Relaxed structures: I4/mmm Bi2O2Se(103) on Imma MgB7(010)

3 cells of Bi2O2Se(103) on 2 of MgB7(010), with [33-1] along [10-1]; the film is strained by +2.2% and −4.2% in the plane and +2.3% along its normal. The learned potential PET-MAD placed the film on the substrate, for up to three pairs of terminations. DFT then relaxed up to 6 Å on each side of the interface, with the rest of the substrate held and the rest of the film rigid, and the same atoms of each slab alone.

The strained slab of I4/mmm Bi2O2Se(103) alone (48 Bi, 48 O and 24 Se atoms), relaxed in r2SCAN+rVV10:
120
Lattice="5.9545 8.0925 0 -5.9545 8.0925 0 0 0 34.56" pbc="T T F"
O -2.366 7.025 6.556
O 1.598 7.023 6.555
O -0.387 15.117 6.555
Bi -2.375 4.845 7.189
Bi 1.594 4.847 7.189
Bi -0.389 12.942 7.189
Se -0.484 2.502 7.444
Bi -4.017 7.962 7.414
Bi -0.052 7.958 7.414
Bi 3.919 7.96 7.414
Se -2.469 10.594 7.444
Se 1.502 10.596 7.446
O -0.437 5.769 8.005
O 3.531 5.77 8.004
O 1.548 13.862 8.004
O -2.469 4.604 9.396
O 1.501 4.604 9.397
O -0.484 12.697 9.396
Bi 1.464 2.353 9.937
Bi -0.52 10.446 9.936
Bi 3.449 10.445 9.937
Se -2.625 7.941 10.01
Se 1.345 7.941 10.011
Se 5.314 7.941 10.01
Bi -0.46 5.47 10.236
Bi 3.509 5.47 10.236
Bi 1.524 13.563 10.235
O -0.511 3.271 10.839
O -2.496 11.363 10.838
O 1.474 11.364 10.838
O 1.459 2.007 12.249
O -0.526 10.1 12.249
O 3.444 10.1 12.249
Bi -4.498 7.834 12.879
Bi -0.529 7.834 12.879
Bi 3.441 7.834 12.879
Se -2.512 5.402 12.971
Se 1.457 5.402 12.971
Se -0.528 13.495 12.971
Bi -0.525 2.925 13.059
Bi -2.51 11.018 13.059
Bi 1.46 11.018 13.059
O -2.514 8.778 13.69
O 1.456 8.778 13.69
O 5.425 8.778 13.69
O -4.495 7.531 15.125
O -0.526 7.531 15.125
O 3.444 7.531 15.125
Se 1.457 2.833 15.847
Bi -0.529 5.266 15.755
Bi 3.441 5.266 15.755
Se -0.528 10.926 15.847
Se 3.442 10.926 15.847
Bi 1.456 13.358 15.755
Bi -2.51 8.449 15.935
Bi 1.46 8.449 15.935
Bi 5.429 8.449 15.935
O -2.514 6.21 16.567
O 1.455 6.21 16.567
O -0.529 14.302 16.567
O -0.526 4.962 18.001
O 3.444 4.962 18.001
O 1.459 13.055 18.001
Bi -0.529 2.697 18.631
Bi -2.514 10.789 18.631
Bi 1.456 10.789 18.631
Se -4.497 8.357 18.722
Se -0.528 8.357 18.722
Se 3.442 8.357 18.722
Bi -2.51 5.88 18.811
Bi 1.46 5.88 18.811
Bi -0.525 13.973 18.811
O -2.514 3.641 19.442
O 1.456 3.641 19.442
O -0.529 11.734 19.442
O -0.526 2.394 20.876
O -2.511 10.486 20.876
O 1.459 10.486 20.876
Bi -2.514 8.221 21.507
Bi 1.456 8.221 21.507
Bi 5.426 8.221 21.507
Se -0.528 5.788 21.599
Se 3.442 5.788 21.599
Se 1.457 13.881 21.599
Bi 1.46 3.312 21.687
Bi -0.525 11.404 21.687
Bi 3.445 11.404 21.687
O -4.499 9.165 22.318
O -0.529 9.165 22.318
O 3.44 9.165 22.318
O -2.525 7.894 23.73
O 1.444 7.894 23.73
O 5.414 7.894 23.73
Bi -2.567 5.679 24.314
Bi 1.403 5.679 24.314
Bi -0.582 13.771 24.314
Se -0.437 3.236 24.529
Se -2.422 11.329 24.529
Se 1.548 11.329 24.529
Bi -4.496 8.801 24.639
Bi -0.526 8.801 24.639
Bi 3.443 8.801 24.639
O -4.541 6.561 25.154
O -0.572 6.561 25.154
O 3.398 6.561 25.154
O -2.604 5.409 26.565
O 1.365 5.409 26.565
O -0.619 13.501 26.565
Bi 0.995 3.174 27.114
Se -2.559 8.698 27.119
Se 1.411 8.698 27.119
Se 5.381 8.698 27.119
Bi -0.989 11.266 27.114
Bi 2.98 11.266 27.114
Bi -4.622 6.287 27.374
Bi -0.652 6.287 27.374
Bi 3.317 6.287 27.374
O -0.656 4.135 27.98
O -2.641 12.227 27.98
O 1.328 12.227 27.98
